Relaxed crystal structures

SrY2S4 (Cmcm), relaxed in r2SCAN:
{"group": "Cmcm", "cell": {"a": 3.969, "b": 13.049, "c": 13.414}, "sites": [["Sr", "4c", 0, 0.3876, 0.25], ["Y", "8f", 0, 0.1342, 0.0693], ["S", "4c", 0, 0.0508, 0.25], ["S", "4b", 0, 0.5, 0], ["S", "8f", 0, 0.2301, 0.6143]]}

BaY2S4 (Cmcm), relaxed in r2SCAN:
{"group": "Cmcm", "cell": {"a": 4.042, "b": 13.198, "c": 13.63}, "sites": [["Ba", "4c", 0, 0.3892, 0.25], ["Y", "8f", 0, 0.1347, 0.0673], ["S", "4c", 0, 0.0641, 0.25], ["S", "4b", 0, 0.5, 0], ["S", "8f", 0, 0.2331, 0.61]]}

CaY2S4 (Fd-3m), relaxed in r2SCAN:
{"group": "Fd-3m", "origin": 2, "cell": {"a": 11.485}, "sites": [["Ca", "8a", 0.125, 0.125, 0.125], ["Y", "16d", 0.5, 0.5, 0.5], ["S", "32e", 0.261, 0.261, 0.261]]}

CaY2S4 (Imma), relaxed in r2SCAN:
{"group": "Imma", "cell": {"a": 7.997, "b": 8.011, "c": 11.055}, "sites": [["Y", "4a", 0, 0, 0], ["Y", "4d", 0.25, 0.25, 0.75], ["Ca", "4b", 0, 0, 0.5], ["S", "8h", 0, 0.9817, 0.2458], ["S", "8i", 0.2418, 0.25, 0.9978]]}

CaLa2S4 (Pbam), relaxed in r2SCAN:
{"group": "Pbam", "cell": {"a": 7.237, "b": 11.787, "c": 4.254}, "sites": [["Ca", "2a", 0, 0, 0], ["La", "4h", 0.0866, 0.3238, 0.5], ["S", "4h", 0.2541, 0.0457, 0.5], ["S", "4g", 0.3613, 0.2838, 0]]}

CaAc2S4 (Pbam), relaxed in r2SCAN:
{"group": "Pbam", "cell": {"a": 7.446, "b": 11.911, "c": 4.396}, "sites": [["Ca", "2a", 0, 0, 0], ["Ac", "4h", 0.0906, 0.3213, 0.5], ["S", "4h", 0.2466, 0.0495, 0.5], ["S", "4g", 0.3654, 0.2862, 0]]}

CaLa2S4 (Cmc21), relaxed in r2SCAN:
{"group": "Cmc2_1", "cell": {"a": 4.047, "b": 13.48, "c": 13.552}, "sites": [["La", "4a", 0, 0.3823, 0.26], ["La", "4a", 0, 0.1406, 0.0597], ["Ca", "4a", 0, 0.1233, 0.4218], ["S", "4a", 0, 0.0301, 0.2389], ["S", "4a", 0, 0.4816, 0.4697], ["S", "4a", 0, 0.2137, 0.6144], ["S", "4a", 0, 0.2363, 0.8708]]}

BaLa2S4 (Cmcm), relaxed in r2SCAN:
{"group": "Cmcm", "cell": {"a": 4.229, "b": 13.957, "c": 13.996}, "sites": [["Ba", "4c", 0, 0.387, 0.25], ["La", "8f", 0, 0.1334, 0.0697], ["S", "4c", 0, 0.047, 0.25], ["S", "4b", 0, 0.5, 0], ["S", "8f", 0, 0.2324, 0.6134]]}

BaLa2S4 (Cc), relaxed in r2SCAN:
{"group": "Cc", "cell": {"a": 9.041, "b": 12.673, "c": 7.801, "beta": 126.28}, "sites": [["Ba", "4a", 0.9375, 0.809, 0.375], ["La", "4a", 0.3075, 0.9393, 0.1193], ["La", "4a", 0.7502, 0.128, 0.2518], ["S", "4a", 0.0022, -0.0029, 0.1444], ["S", "4a", 0.5985, 0.7468, 0.3665], ["S", "4a", 0.8348, 0.3304, 0.4918], ["S", "4a", 0.5673, 0.9374, -0.0026]]}
